Relaxed point defects in K3TaNb2O9 (P-3)

Each is one defect in a periodic cell, named by the atoms that it adds and removes. Nearby atoms may have rearranged, and its site needn't be the most stable one. Unless it was free, the lattice is the bulk crystal's, which may come from another functional.

One O vacancy (K24Nb16O71Ta8, charge +2), relaxed in r2SCAN:
119
Lattice="10.9015 0 0 5.4508 9.441 0 0 0 17.7292" pbc="T T T"
K 5.534 3.128 0.36
K 13.543 7.81 0.361
K 8.228 7.866 0.44
K 10.939 3.145 0.458
O 3.877 0.579 1.666
O 3.309 3.275 1.733
O 11.278 7.852 1.732
O 9.18 0.311 1.777
O 6.632 1.216 1.816
O 8.672 3.041 1.849
O 6.545 5.079 1.845
O 12.024 5.192 1.782
O 9.349 5.865 1.762
O 3.917 6.03 1.844
O 5.913 7.803 1.809
O 1.225 1.077 2.569
Nb 8.215 4.673 2.747
Nb 10.88 9.436 2.693
Nb 13.614 4.92 2.795
Nb 16.119 9.294 2.779
Nb 2.942 1.864 2.974
Nb 10.848 6.322 3.147
Nb 8.099 1.568 3.237
Nb 5.547 6.252 3.197
O 6.897 0.362 4.132
O 4.242 1.148 4.124
O 2.331 3.298 4.089
O 9.754 5.079 4.107
O 7.148 5.857 4.144
O 12.522 6.017 4.101
O 10.331 7.927 4.05
O 9.724 1.033 4.18
O 7.711 3.165 4.172
O 4.299 5.209 4.184
O 5.181 7.953 4.22
K 10.882 3.133 5.456
K 5.419 3.162 5.516
K 8.131 7.898 5.501
K 13.672 7.908 5.497
K 8.179 4.713 6.486
K 13.598 4.761 6.494
K 10.898 9.42 6.473
K 10.827 0.003 6.612
O 6.561 2.036 7.705
O 12.033 2.047 7.671
O 3.9 2.742 7.7
O 9.354 2.683 7.683
O 5.843 4.695 7.706
O 11.251 4.682 7.669
O 9.303 6.78 7.673
O 14.766 6.777 7.701
O 6.636 7.441 7.696
O 12.094 7.414 7.686
O 8.55 9.423 7.68
O 13.966 9.404 7.704
Ta 2.713 1.587 8.704
Ta 8.146 1.571 8.724
Ta 5.443 6.297 8.722
Ta 10.881 6.289 8.693
Ta 10.878 3.143 9.006
Ta 5.436 3.155 9.031
Ta 8.166 7.875 9.019
Ta 13.608 7.862 9.037
O 2.3 0.041 10.005
O 7.741 0.029 10.027
O 4.247 1.992 10.014
O 9.702 1.978 10.009
O 1.576 2.7 10
O 7.035 2.708 10.024
O 10.463 4.747 9.995
O 5.021 4.762 10.023
O 6.983 6.715 10.016
O 12.42 6.693 10.009
O 4.311 7.428 10.024
O 9.761 7.414 10.004
K 0.004 0.001 11.333
K 8.177 4.726 11.322
K 13.615 4.708 11.312
K 10.879 9.432 11.303
K 2.726 1.568 12.291
K 8.185 1.57 12.296
K 5.454 6.288 12.297
K 10.91 6.269 12.29
O 5.857 1.528 13.542
O 11.337 1.504 13.62
O 3.856 3.6 13.565
O 9.328 3.582 13.599
O 6.673 4.308 13.575
O 12.11 4.281 13.592
O 8.615 6.235 13.602
O 14.044 6.245 13.569
O 6.579 8.294 13.613
O 12.03 8.317 13.554
O 9.366 9.013 13.578
O 14.838 9.028 13.591
Nb 5.466 3.145 14.511
Nb 13.63 7.864 14.525
Nb 10.925 3.123 14.573
Nb 8.191 7.844 14.563
Nb 10.911 9.44 14.926
Nb 2.738 4.72 14.952
Nb 8.203 4.695 14.97
Nb 5.461 9.412 14.987
O 5.088 1.617 15.912
O 6.992 3.548 15.927
O 4.336 4.249 15.928
O 13.22 6.332 15.922
O 9.704 8.322 15.95
O 12.498 8.97 15.918
O 10.567 1.586 15.999
O 12.44 3.585 15.967
O 9.778 4.196 15.981
O 7.834 6.306 15.974
O 15.138 8.281 15.956
O 7.042 8.919 15.987
K 2.78 1.563 17.023
K 10.874 6.279 17.122
K 8.196 1.545 17.154
K 5.471 6.291 17.174

One O vacancy (K24Nb16O71Ta8, charge +1, atomic moments summing to 0.9 μB), relaxed in r2SCAN:
119
Lattice="10.9015 0 0 5.4508 9.441 0 0 0 17.7292" pbc="T T T"
K 5.498 3.121 0.391
K 13.529 7.807 0.389
K 10.974 3.131 0.524
K 8.248 7.858 0.468
O 3.877 0.538 1.651
O 3.214 3.281 1.685
O 11.263 7.855 1.73
O 9.172 0.318 1.775
O 6.624 1.217 1.813
O 8.684 3.035 1.849
O 6.559 5.043 1.831
O 12.026 5.238 1.769
O 9.353 5.848 1.753
O 3.93 6.021 1.825
O 5.989 7.757 1.808
O 1.233 1.041 2.61
Nb 5.407 0.008 2.703
Nb 8.218 4.665 2.759
Nb 13.618 4.903 2.806
Nb 16.117 9.271 2.784
Nb 2.933 1.863 2.98
Nb 10.856 6.326 3.134
Nb 8.113 1.555 3.236
Nb 5.557 6.262 3.156
O 6.901 0.365 4.144
O 4.24 1.122 4.139
O 2.3 3.353 4.091
O 9.76 5.083 4.112
O 7.153 5.829 4.141
O 12.516 6.035 4.103
O 10.332 7.925 4.057
O 9.713 1.056 4.199
O 7.715 3.163 4.175
O 4.292 5.225 4.174
O 5.228 7.934 4.242
K 10.892 3.127 5.415
K 8.106 7.911 5.442
K 5.415 3.17 5.476
K 13.693 7.914 5.458
K 8.191 4.715 6.439
K 13.59 4.77 6.436
K 10.892 9.41 6.42
K 10.83 0.015 6.56
O 6.551 2.02 7.71
O 12.024 2.039 7.68
O 9.347 2.694 7.69
O 3.892 2.762 7.705
O 5.865 4.696 7.712
O 11.261 4.683 7.675
O 9.298 6.778 7.673
O 14.761 6.763 7.706
O 12.092 7.424 7.688
O 6.629 7.459 7.699
O 8.559 9.43 7.682
O 13.986 9.403 7.709
Ta 2.713 1.592 8.701
Ta 8.145 1.57 8.719
Ta 5.446 6.299 8.715
Ta 10.881 6.293 8.687
Ta 10.876 3.145 9.004
Ta 5.437 3.158 9.026
Ta 8.167 7.881 9.011
Ta 13.61 7.861 9.031
O 2.302 0.044 10.005
O 7.741 0.027 10.026
O 4.247 1.997 10.015
O 9.7 1.981 10.012
O 1.573 2.704 10.003
O 7.034 2.708 10.024
O 5.023 4.764 10.022
O 10.46 4.752 9.995
O 6.987 6.719 10.014
O 12.422 6.694 10.008
O 4.313 7.429 10.024
O 9.762 7.421 10.001
K 0.005 0.002 11.331
K 8.176 4.726 11.323
K 13.615 4.711 11.309
K 10.879 9.438 11.3
K 2.725 1.57 12.296
K 8.182 1.569 12.3
K 5.452 6.288 12.3
K 10.913 6.275 12.292
O 5.854 1.534 13.545
O 11.337 1.505 13.624
O 3.852 3.606 13.564
O 9.325 3.577 13.606
O 6.671 4.308 13.578
O 12.102 4.283 13.596
O 8.62 6.229 13.603
O 14.039 6.249 13.566
O 6.583 8.292 13.609
O 12.032 8.325 13.551
O 9.369 9.012 13.574
O 14.842 9.029 13.589
Nb 5.459 3.149 14.517
Nb 13.63 7.868 14.526
Nb 10.923 3.12 14.584
Nb 8.195 7.841 14.562
Nb 5.46 0.003 14.933
Nb 2.732 4.725 14.959
Nb 8.2 4.691 14.983
Nb 5.465 9.41 14.996
O 5.054 1.619 15.905
O 6.987 3.537 15.929
O 4.339 4.272 15.922
O 13.196 6.338 15.913
O 9.719 8.302 15.939
O 15.148 8.262 15.949
O 12.512 8.998 15.91
O 10.558 1.582 16
O 12.446 3.573 15.966
O 9.778 4.197 15.986
O 7.821 6.306 15.968
O 7.057 8.929 15.977
K 2.77 1.558 17.087
K 8.201 1.558 17.219
K 5.481 6.293 17.232
K 10.873 6.266 17.171

One K vacancy (K23Nb16O72Ta8, charge -1), relaxed in r2SCAN:
119
Lattice="10.9015 0 0 5.4508 9.441 0 0 0 17.7292" pbc="T T T"
K 5.451 3.148 0.497
K 10.904 3.186 0.502
K 8.207 7.843 0.502
K 13.592 7.849 0.502
O 9.291 0.43 1.713
O 3.809 0.484 1.747
O 6.607 1.117 1.737
O 1.178 1.179 1.714
O 8.578 3.057 1.746
O 3.123 3.159 1.74
O 6.632 5.165 1.737
O 3.969 5.895 1.745
O 5.887 7.831 1.716
O 12.045 5.215 1.772
O 9.4 5.841 1.771
O 11.27 7.823 1.774
Nb -0.001 -0.001 2.697
Nb 8.222 4.671 2.736
Nb 13.646 4.784 2.737
Nb 10.834 9.426 2.736
Nb 8.123 1.513 3.126
Nb 2.698 1.649 3.126
Nb 5.528 6.278 3.126
Nb 10.901 6.296 3.203
O 6.915 0.348 4.102
O 1.452 0.573 4.093
O 9.675 0.972 4.093
O 4.288 1.176 4.104
O 7.738 3.129 4.103
O 2.279 3.277 4.099
O 9.822 4.975 4.09
O 4.318 5.14 4.105
O 7.14 5.816 4.103
O 12.586 6.027 4.088
O 5.213 7.893 4.091
O 10.285 7.888 4.086
K 10.917 2.717 5.501
K 5.453 3.147 5.463
K 7.796 8.064 5.497
K 13.985 8.098 5.5
K 8.282 4.762 6.361
K 13.54 4.788 6.359
K 10.882 9.328 6.36
O 6.545 1.961 7.735
O 3.881 2.787 7.734
O 5.934 4.684 7.736
O 11.297 4.681 7.727
O 9.313 6.762 7.725
O 12.106 7.437 7.724
O 12.014 2.009 7.759
O 9.318 2.774 7.758
O 14.743 6.679 7.758
O 6.639 7.465 7.756
O 8.649 9.426 7.759
O 14.064 9.4 7.76
Ta 2.716 1.584 8.723
Ta 8.172 1.559 8.722
Ta 5.467 6.294 8.722
Ta 10.904 6.294 8.723
Ta 5.451 3.146 9.024
Ta 10.893 3.14 9.044
Ta 8.175 7.878 9.042
Ta 13.64 7.865 9.042
O 2.315 0.04 10.05
O 4.254 2.009 10.042
O 7.034 2.682 10.042
O 5.056 4.75 10.04
O 7.772 0.022 10.065
O 9.705 1.99 10.053
O 1.581 2.695 10.068
O 10.501 4.755 10.05
O 6.992 6.724 10.067
O 12.434 6.721 10.05
O 4.328 7.414 10.05
O 9.767 7.408 10.05
K 0 0.001 11.297
K 5.444 0.007 11.294
K 2.734 4.724 11.295
K 8.174 4.712 11.295
K 2.725 1.576 12.295
K 8.174 1.57 12.294
K 5.455 6.292 12.294
K 10.903 6.294 12.295
O 5.866 1.531 13.592
O 11.326 1.529 13.598
O 3.847 3.599 13.59
O 9.297 3.593 13.592
O 6.647 4.309 13.589
O 12.099 4.311 13.589
O 8.593 6.249 13.591
O 14.048 6.254 13.593
O 6.567 8.314 13.596
O 12.021 8.321 13.589
O 9.368 9.032 13.591
O 14.821 9.037 13.595
Nb 5.451 3.147 14.552
Nb 10.904 3.146 14.552
Nb 8.175 7.865 14.552
Nb 13.626 7.87 14.552
Nb 5.448 0 14.981
Nb 10.901 0.001 14.989
Nb 8.177 4.719 14.98
Nb 13.627 4.723 14.981
O 5.032 1.616 15.944
O 10.488 1.619 15.948
O 6.981 3.557 15.946
O 12.43 3.563 15.947
O 4.329 4.271 15.946
O 9.782 4.274 15.945
O 7.763 6.334 15.944
O 13.204 6.337 15.943
O 9.707 8.274 15.946
O 7.055 8.985 15.95
O 12.501 8.986 15.947
O 15.151 8.281 15.95
K 2.715 1.578 17.231
K 8.176 1.564 17.23
K 5.458 6.302 17.23
K 10.901 6.296 17.247

One Nb vacancy (K24Nb15O72Ta8, charge -5), loosely relaxed in r2SCAN:
119
Lattice="10.9015 0 0 5.4508 9.441 0 0 0 17.7292" pbc="T T T"
K 10.912 3.141 0.003
K 5.292 3.359 0.222
K 8.082 7.634 0.237
K 13.871 7.895 0.232
O 6.603 5.166 1.807
O 3.913 5.857 1.804
O 5.862 7.844 1.81
O 3.77 0.244 1.935
O 9.179 0.392 1.893
O 1.13 1.221 1.866
O 6.513 1.331 1.933
O 3.256 3.024 1.895
O 8.694 3.13 1.872
O 12.007 5.079 1.868
O 9.389 6.013 1.89
O 11.54 7.858 1.938
Nb 10.849 0.013 2.752
Nb 2.742 4.661 2.752
Nb 8.226 4.756 2.751
Nb 10.905 9.44 2.815
Nb 2.696 1.525 3.23
Nb 8.153 1.621 3.23
Nb 5.455 6.291 3.168
Nb 10.961 6.291 3.23
O 4.292 5.099 4.149
O 7.069 5.885 4.147
O 4.994 7.892 4.146
O 1.479 0.382 4.195
O 6.964 0.474 4.237
O 4.285 1.074 4.234
O 9.754 1.141 4.199
O 2.302 3.152 4.195
O 7.765 3.247 4.192
O 9.745 5.143 4.199
O 12.56 5.81 4.193
O 10.551 7.892 4.233
K 5.447 3.111 5.406
K 10.9 3.145 5.418
K 8.209 7.879 5.406
K 13.601 7.889 5.406
K 2.743 4.709 6.415
K 8.176 4.736 6.415
K 16.337 9.428 6.416
K 10.903 9.439 6.462
O 12.038 2.018 7.648
O 9.358 2.722 7.648
O 5.852 4.684 7.632
O 11.314 4.694 7.65
O 14.758 6.753 7.631
O 6.647 7.439 7.629
O 6.584 2.021 7.662
O 3.911 2.717 7.657
O 9.316 6.743 7.659
O 12.086 7.443 7.659
O 8.588 9.411 7.662
O 14.032 9.415 7.66
Ta 2.723 1.569 8.699
Ta 8.172 1.575 8.702
Ta 5.449 6.293 8.653
Ta 10.903 6.292 8.7
Ta 5.454 3.146 8.988
Ta 10.9 3.146 8.968
Ta 8.174 7.873 8.987
Ta 13.62 7.865 8.987
O 2.216 0.029 9.939
O 7.689 0.028 9.945
O 4.298 1.937 9.949
O 9.744 1.947 9.94
O 1.616 2.748 9.937
O 7.089 2.783 9.941
O 10.432 4.746 9.937
O 4.978 4.76 9.92
O 12.485 6.634 9.943
O 7.007 6.663 9.923
O 4.351 7.464 9.921
O 9.8 7.48 9.946
K 2.815 4.593 11.451
K 8.242 4.876 11.457
K 16.198 9.421 11.452
K 5.448 0.001 11.577
K 5.443 6.29 12.498
K 2.321 1.662 12.639
K 8.457 1.885 12.639
K 11.038 5.899 12.644
O 6.681 4.283 13.377
O 13.989 6.244 13.374
O 6.584 8.354 13.377
O 3.972 3.395 13.534
O 8.716 6.463 13.546
O 14.578 9.028 13.537
O 10.946 1.422 13.607
O 9.394 3.971 13.608
O 12.371 4.038 13.607
O 6.107 1.454 13.669
O 11.827 8.156 13.672
O 9.316 9.285 13.674
Nb 5.639 3.201 14.492
Nb 13.572 7.683 14.495
Nb 8.041 8.003 14.499
Nb 2.659 4.425 14.947
Nb 5.45 0.007 15.015
Nb 10.671 0.205 14.952
Nb 8.473 4.812 14.953
O 4.609 4.425 15.699
O 7.512 6.505 15.717
O 15.134 7.965 15.712
O 7.177 3.591 15.838
O 13.131 6.15 15.835
O 6.925 9.139 15.84
O 5.193 1.647 16.028
O 9.608 8.413 16.034
O 12.443 8.847 16.031
O 10.023 1.236 16.318
O 2.107 3.346 16.322
O 9.685 4.852 16.326
K 5.456 6.302 17.059
K 2.905 1.219 17.241
K 7.784 1.599 17.242
K 11.106 6.627 17.241

One Nb vacancy (K24Nb15O72Ta8, charge -4, atomic moments summing to 0.8 μB), loosely relaxed in r2SCAN:
119
Lattice="10.9015 0 0 5.4508 9.441 0 0 0 17.7292" pbc="T T T"
K 10.961 3.138 0.038
K 5.316 3.373 0.26
K 8.043 7.758 0.332
K 13.811 7.818 0.282
O 1.112 1.191 1.848
O 8.684 3.144 1.847
O 12.03 5.094 1.832
O 6.63 5.218 1.773
O 3.944 5.795 1.771
O 9.417 6.005 1.841
O 5.785 7.844 1.783
O 3.76 0.236 1.936
O 9.148 0.409 1.872
O 6.486 1.349 1.931
O 3.22 2.995 1.868
O 11.531 7.873 1.917
Nb 10.81 0.011 2.746
Nb 2.748 4.641 2.737
Nb 8.234 4.776 2.728
Nb 5.445 0.003 2.821
Nb 2.676 1.507 3.227
Nb 8.132 1.639 3.22
Nb 5.451 6.289 3.156
Nb 10.976 6.296 3.204
O 4.302 5.078 4.129
O 7.076 5.911 4.122
O 4.966 7.884 4.133
O 1.449 0.373 4.184
O 6.947 0.498 4.238
O 4.257 1.055 4.242
O 9.73 1.142 4.187
O 2.293 3.144 4.179
O 7.76 3.271 4.169
O 9.749 5.155 4.167
O 12.571 5.806 4.166
O 10.571 7.887 4.228
K 5.45 3.092 5.407
K 10.89 3.148 5.411
K 8.219 7.895 5.41
K 13.578 7.894 5.411
K 2.748 4.709 6.407
K 8.171 4.749 6.405
K 16.33 9.426 6.416
K 10.899 9.439 6.473
O 6.591 2.016 7.679
O 12.043 2.017 7.661
O 3.919 2.729 7.679
O 9.359 2.729 7.655
O 5.86 4.689 7.657
O 11.317 4.699 7.661
O 9.3 6.747 7.684
O 14.75 6.744 7.663
O 12.079 7.449 7.685
O 6.637 7.451 7.661
O 8.593 9.417 7.69
O 14.037 9.403 7.685
Ta 2.731 1.584 8.717
Ta 8.187 1.57 8.705
Ta 5.445 6.296 8.676
Ta 10.89 6.293 8.71
Ta 5.469 3.144 9.003
Ta 10.908 3.146 8.968
Ta 8.164 7.889 9.011
Ta 13.61 7.859 9.015
O 9.76 1.939 9.945
O 1.625 2.767 9.949
O 10.431 4.742 9.946
O 7.711 0.03 9.975
O 2.235 0.052 9.973
O 4.305 1.952 9.972
O 7.102 2.762 9.963
O 5.036 4.755 9.963
O 6.979 6.71 9.968
O 12.448 6.657 9.979
O 4.319 7.419 9.97
O 9.774 7.46 9.981
K 2.821 4.663 11.422
K 8.213 4.866 11.373
K 16.206 9.383 11.455
K 10.877 9.439 11.562
K 8.383 1.8 12.524
K 5.527 6.202 12.517
K 2.331 1.679 12.615
K 10.991 5.976 12.579
O 14.065 6.262 13.408
O 6.571 8.34 13.416
O 4.037 3.426 13.484
O 9.396 3.903 13.497
O 6.86 4.18 13.45
O 10.94 1.442 13.587
O 12.357 4.104 13.558
O 8.627 6.413 13.575
O 14.571 9.051 13.566
O 6.089 1.432 13.671
O 11.833 8.151 13.691
O 9.3 9.252 13.666
Nb 5.628 3.174 14.53
Nb 13.589 7.685 14.521
Nb 8.047 8.023 14.523
Nb 10.665 0.224 14.943
Nb 2.661 4.444 14.91
Nb 8.395 4.846 15.014
Nb 10.919 9.439 15.013
O 4.634 4.427 15.688
O 13.128 6.137 15.838
O 7.636 6.481 15.849
O 15.096 8.023 15.765
O 7.187 3.639 15.935
O 6.914 9.105 15.851
O 5.223 1.677 16.012
O 9.587 8.456 16.041
O 9.858 4.707 16.066
O 12.408 8.828 16.065
O 2.098 3.314 16.224
O 10.053 1.308 16.272
K 5.452 6.334 17.048
K 2.924 1.248 17.221
K 11.028 6.594 17.192
K 7.812 1.556 17.25

One interstitial K atom (K25Nb16O72Ta8, charge +1), relaxed in r2SCAN:
121
Lattice="10.9015 0 0 5.4508 9.441 0 0 0 17.7292" pbc="T T T"
K 5.43 3.118 0.456
K 10.937 3.139 0.457
K 8.165 7.899 0.456
K 13.63 7.864 0.467
O 3.958 0.526 1.583
O 1.209 1.024 1.581
O 3.019 3.158 1.584
O 9.347 0.432 1.773
O 6.738 1.204 1.774
O 8.668 3.124 1.818
O 6.552 5.096 1.815
O 11.943 5.228 1.773
O 3.88 5.845 1.772
O 9.32 5.937 1.815
O 5.857 7.723 1.773
O 11.314 7.877 1.776
Nb 5.508 0.08 2.721
Nb 13.529 4.723 2.721
Nb 5.494 9.349 2.718
Nb 2.726 1.57 2.798
Nb 8.177 4.72 2.782
Nb 8.276 1.57 3.166
Nb 5.396 6.208 3.164
Nb 10.858 6.381 3.164
O 1.649 0.336 3.942
O 4.331 1.259 3.943
O 2.187 3.117 3.941
O 7.013 0.468 4.135
O 9.876 1.059 4.129
O 4.155 5.076 4.13
O 12.443 5.839 4.134
O 5.061 7.852 4.128
O 10.496 8.022 4.13
O 7.955 3.171 4.199
O 9.626 5.309 4.2
O 6.942 5.687 4.199
K 13.622 7.867 5.341
K 5.61 3.215 5.36
K 10.758 3.252 5.36
K 8.163 7.69 5.36
K 2.72 1.57 5.911
K 8.174 4.719 6.501
K 13.639 4.879 6.461
K 11.039 9.358 6.462
K 16.211 9.359 6.457
O 6.503 2.071 7.713
O 9.34 2.695 7.714
O 11.322 4.593 7.716
O 5.843 4.73 7.713
O 9.354 6.734 7.714
O 14.849 6.864 7.654
O 12.15 7.314 7.656
O 6.722 7.495 7.712
O 13.893 9.427 7.656
O 3.256 0.024 7.88
O 1.122 1.887 7.882
O 3.807 2.796 7.877
Ta 8.1 1.579 8.718
Ta 10.94 6.222 8.719
Ta 5.495 6.36 8.718
Ta 2.726 1.572 9.038
Ta 10.86 3.081 9.042
Ta 5.417 3.22 9.042
Ta 8.259 7.861 9.041
Ta 13.629 7.869 8.987
O 7.701 0.018 9.988
O 9.647 1.951 10.028
O 7.014 2.724 10.024
O 10.483 4.712 10.023
O 5.038 4.834 10.027
O 7.029 6.727 10.024
O 12.487 6.664 9.99
O 9.845 7.381 10.026
O 4.342 7.483 9.989
O 4.267 2.084 10.185
O 12.419 2.658 10.185
O 7.844 9.424 10.184
K 8.177 4.721 11.344
K 10.91 0.021 11.356
K 2.742 4.707 11.357
K 10.883 9.438 11.355
K 8.161 1.566 12.325
K 5.457 6.313 12.325
K 10.919 6.281 12.325
K 2.729 1.573 12.473
O 5.851 1.533 13.587
O 11.293 1.529 13.596
O 3.86 3.623 13.594
O 9.298 3.605 13.587
O 6.655 4.307 13.587
O 12.107 4.293 13.585
O 8.588 6.247 13.589
O 14.035 6.254 13.592
O 6.585 8.335 13.585
O 12.032 8.327 13.59
O 9.389 9.007 13.593
O 14.828 9.021 13.59
Nb 10.897 3.149 14.558
Nb 5.458 3.151 14.557
Nb 8.179 7.86 14.557
Nb 13.629 7.867 14.564
Nb 8.177 4.721 14.981
Nb 13.626 4.729 14.984
Nb 10.91 9.439 14.984
Nb 16.347 9.436 14.984
O 5.067 1.618 15.946
O 12.415 3.584 15.949
O 7.042 8.961 15.948
O 10.508 1.613 15.955
O 6.974 3.572 15.956
O 4.318 4.251 15.956
O 9.773 4.255 15.956
O 7.777 6.335 15.954
O 13.216 6.34 15.955
O 9.699 8.298 15.956
O 15.153 8.28 15.957
O 12.508 8.983 15.957
K 2.726 1.573 17.058
K 8.199 1.588 17.22
K 5.453 6.266 17.218
K 10.878 6.307 17.219

One interstitial Ta atom (K24Nb16O72Ta9, charge +5), loosely relaxed in r2SCAN:
121
Lattice="10.9015 0 0 5.4508 9.441 0 0 0 17.7292" pbc="T T T"
Ta 5.424 0.006 0.002
K 10.875 3.18 0.534
K 5.438 3.365 0.622
K 8.022 7.707 0.641
K 13.797 7.809 0.65
O 6.593 0.909 1.327
O 4.034 0.53 1.352
O 11.091 7.948 1.365
O 12.064 5.284 1.643
O 9.395 5.71 1.638
O 9.395 0.534 1.69
O 1.242 1.14 1.676
O 8.472 3.068 1.678
O 3.032 3.177 1.669
O 6.62 5.301 1.776
O 4.004 5.815 1.774
O 5.761 7.824 1.779
Nb 8.136 4.691 2.741
Nb 13.628 4.792 2.73
Nb 5.503 9.431 2.74
Nb 5.432 0.004 2.879
Nb 8.308 1.591 3.035
Nb 2.645 1.699 3.005
Nb 10.849 6.201 2.966
Nb 5.455 6.307 3.237
O 7.063 0.274 3.836
O 4.407 1.293 3.836
O 10.311 7.913 3.847
O 1.623 0.418 4.019
O 7.734 3.127 4.044
O 2.212 3.2 4.04
O 9.757 5.089 4.026
O 12.453 5.934 3.999
O 9.829 1.223 4.062
O 4.205 5.162 4.15
O 7.068 5.8 4.152
O 5.072 7.957 4.151
K 5.466 3.217 5.51
K 10.892 3.187 5.521
K 13.657 7.828 5.507
K 8.118 7.869 5.509
K 10.897 0.051 6.5
K 8.199 4.723 6.503
K 13.593 4.714 6.5
K 5.447 0.015 6.556
O 6.597 2.055 7.697
O 12.05 2.078 7.697
O 3.938 2.726 7.696
O 9.378 2.708 7.7
O 5.858 4.706 7.704
O 11.267 4.707 7.703
O 9.303 6.796 7.696
O 14.748 6.753 7.705
O 12.084 7.44 7.696
O 6.629 7.467 7.703
O 8.558 9.436 7.695
O 13.999 9.408 7.695
Ta 2.725 1.604 8.709
Ta 8.179 1.576 8.711
Ta 5.443 6.31 8.707
Ta 10.879 6.309 8.713
Ta 5.461 3.166 9.022
Ta 10.896 3.164 9.026
Ta 8.16 7.897 9.02
Ta 13.613 7.871 9.02
O 7.781 0.038 10.034
O 2.339 0.066 10.033
O 4.254 2.034 10.035
O 9.712 2.002 10.028
O 1.589 2.718 10.028
O 7.038 2.677 10.037
O 5.079 4.768 10.034
O 10.477 4.767 10.027
O 6.961 6.767 10.033
O 12.401 6.75 10.036
O 4.29 7.4 10.031
O 9.74 7.418 10.037
K 5.441 0.015 11.174
K 2.749 4.757 11.228
K 8.138 4.753 11.233
K 5.45 9.424 11.233
K 2.683 1.63 12.222
K 8.235 1.59 12.225
K 5.445 6.327 12.214
K 10.877 6.251 12.224
O 11.278 1.505 13.587
O 9.287 3.661 13.584
O 12.15 4.304 13.578
O 3.899 3.541 13.694
O 6.597 4.414 13.682
O 8.659 6.349 13.745
O 14.121 6.274 13.685
O 6.542 8.248 13.714
O 14.743 9.025 13.71
O 6.044 1.545 13.906
O 11.939 8.177 13.889
O 9.273 9.189 13.881
Nb 10.906 3.159 14.497
Nb 5.517 3.28 14.709
Nb 13.696 7.775 14.733
Nb 8.056 7.87 14.765
Nb 5.435 0.001 14.851
Nb 10.852 0.035 15.005
Nb 2.743 4.675 14.985
Nb 8.228 4.762 15.002
O 10.608 1.656 15.961
O 6.983 3.673 16.05
O 12.366 3.666 15.954
O 9.751 4.179 15.959
O 4.325 4.184 16.052
O 13.377 6.286 16.07
O 7.825 6.359 16.077
O 15.065 8.388 16.08
O 6.928 8.918 16.093
O 5.203 1.461 16.399
O 9.705 8.497 16.357
O 12.259 8.874 16.389
K 2.513 1.663 17.111
K 8.336 1.682 17.103
K 10.965 6.109 17.071
K 5.421 6.324 17.198

One interstitial Ta atom (K24Nb16O72Ta9, charge +4, atomic moments summing to 0.9 μB), loosely relaxed in r2SCAN:
121
Lattice="10.9015 0 0 5.4508 9.441 0 0 0 17.7292" pbc="T T T"
Ta 5.427 0.001 0.003
K 10.879 3.175 0.544
K 5.435 3.362 0.627
K 8.019 7.709 0.639
K 13.801 7.809 0.649
O 6.641 0.932 1.329
O 3.999 0.562 1.35
O 11.092 7.908 1.357
O 9.4 0.54 1.693
O 1.247 1.125 1.682
O 8.465 3.075 1.683
O 3.023 3.175 1.675
O 12.066 5.287 1.658
O 9.397 5.714 1.656
O 6.619 5.301 1.783
O 4.001 5.812 1.781
O 5.757 7.823 1.786
Nb 8.139 4.689 2.75
Nb 13.62 4.786 2.739
Nb 5.501 9.438 2.748
Nb 5.435 0.007 2.778
Nb 8.287 1.579 3.039
Nb 2.667 1.686 3.015
Nb 10.847 6.221 2.99
Nb 5.452 6.307 3.238
O 7.047 0.302 3.848
O 4.4 1.275 3.841
O 10.339 7.918 3.851
O 1.613 0.428 4.036
O 9.746 5.102 4.047
O 12.452 5.918 4.024
O 9.816 1.204 4.071
O 7.746 3.132 4.057
O 2.23 3.198 4.052
O 4.205 5.164 4.16
O 7.061 5.799 4.163
O 5.075 7.953 4.161
K 5.465 3.203 5.486
K 10.893 3.18 5.503
K 13.647 7.843 5.484
K 8.134 7.871 5.486
K 5.446 0.017 6.489
K 10.901 0.05 6.484
K 8.201 4.72 6.486
K 13.595 4.716 6.483
O 6.594 2.044 7.698
O 12.05 2.073 7.701
O 3.936 2.734 7.699
O 9.377 2.711 7.703
O 5.867 4.705 7.705
O 11.273 4.708 7.705
O 14.747 6.749 7.704
O 9.3 6.787 7.7
O 6.63 7.471 7.704
O 12.08 7.451 7.698
O 8.57 9.437 7.698
O 14.011 9.408 7.699
Ta 2.729 1.604 8.711
Ta 8.18 1.575 8.712
Ta 5.446 6.31 8.704
Ta 10.881 6.311 8.713
Ta 5.463 3.164 9.021
Ta 10.897 3.164 9.029
Ta 8.164 7.898 9.02
Ta 13.613 7.872 9.019
O 7.77 0.037 10.033
O 2.332 0.066 10.031
O 4.263 2.025 10.034
O 9.716 1.998 10.028
O 1.594 2.722 10.028
O 7.045 2.686 10.033
O 5.075 4.768 10.03
O 10.474 4.768 10.027
O 12.408 6.741 10.033
O 6.965 6.765 10.031
O 4.294 7.405 10.029
O 9.748 7.429 10.035
K 5.443 0.016 11.24
K 2.751 4.753 11.243
K 8.141 4.755 11.25
K 5.45 9.424 11.25
K 2.695 1.621 12.246
K 8.22 1.586 12.248
K 5.441 6.321 12.231
K 10.885 6.266 12.247
O 11.274 1.508 13.578
O 9.289 3.66 13.575
O 12.146 4.298 13.568
O 3.898 3.557 13.681
O 6.602 4.394 13.673
O 8.639 6.34 13.717
O 14.099 6.274 13.671
O 6.547 8.263 13.693
O 14.753 9.016 13.691
O 6.011 1.544 13.893
O 11.952 8.21 13.877
O 9.285 9.17 13.88
Nb 10.903 3.158 14.497
Nb 5.512 3.255 14.705
Nb 13.673 7.787 14.72
Nb 8.071 7.878 14.74
Nb 5.436 0.004 14.949
Nb 10.85 0.028 14.996
Nb 2.744 4.68 14.979
Nb 8.217 4.764 14.994
O 12.362 3.667 15.947
O 10.609 1.654 15.954
O 6.975 3.682 16.047
O 4.31 4.176 16.05
O 9.745 4.175 15.952
O 13.375 6.288 16.06
O 7.834 6.358 16.065
O 15.063 8.393 16.07
O 6.926 8.909 16.076
O 5.214 1.511 16.397
O 9.669 8.482 16.365
O 12.297 8.849 16.388
K 2.514 1.661 17.108
K 8.335 1.688 17.102
K 10.961 6.103 17.08
K 5.422 6.32 17.192
